Relaxed structures: V2WSi6

In V2WSi6, every V atom was replaced by Nb, Mo or Ta. Each began in the structure of V2WSi6, and the atoms and the lattice relaxed within its symmetry.

Mo2WSi6 (C222), relaxed in HSE06:
{"group": "C222", "cell": {"a": 4.576, "b": 7.919, "c": 6.562}, "sites": [["Mo", "4k", 0.25, 0.25, 0.6663], ["Si", "4g", 0, 0.3355, 0], ["Si", "8l", 0.2446, 0.4181, 0.3341], ["W", "2a", 0, 0, 0]]}
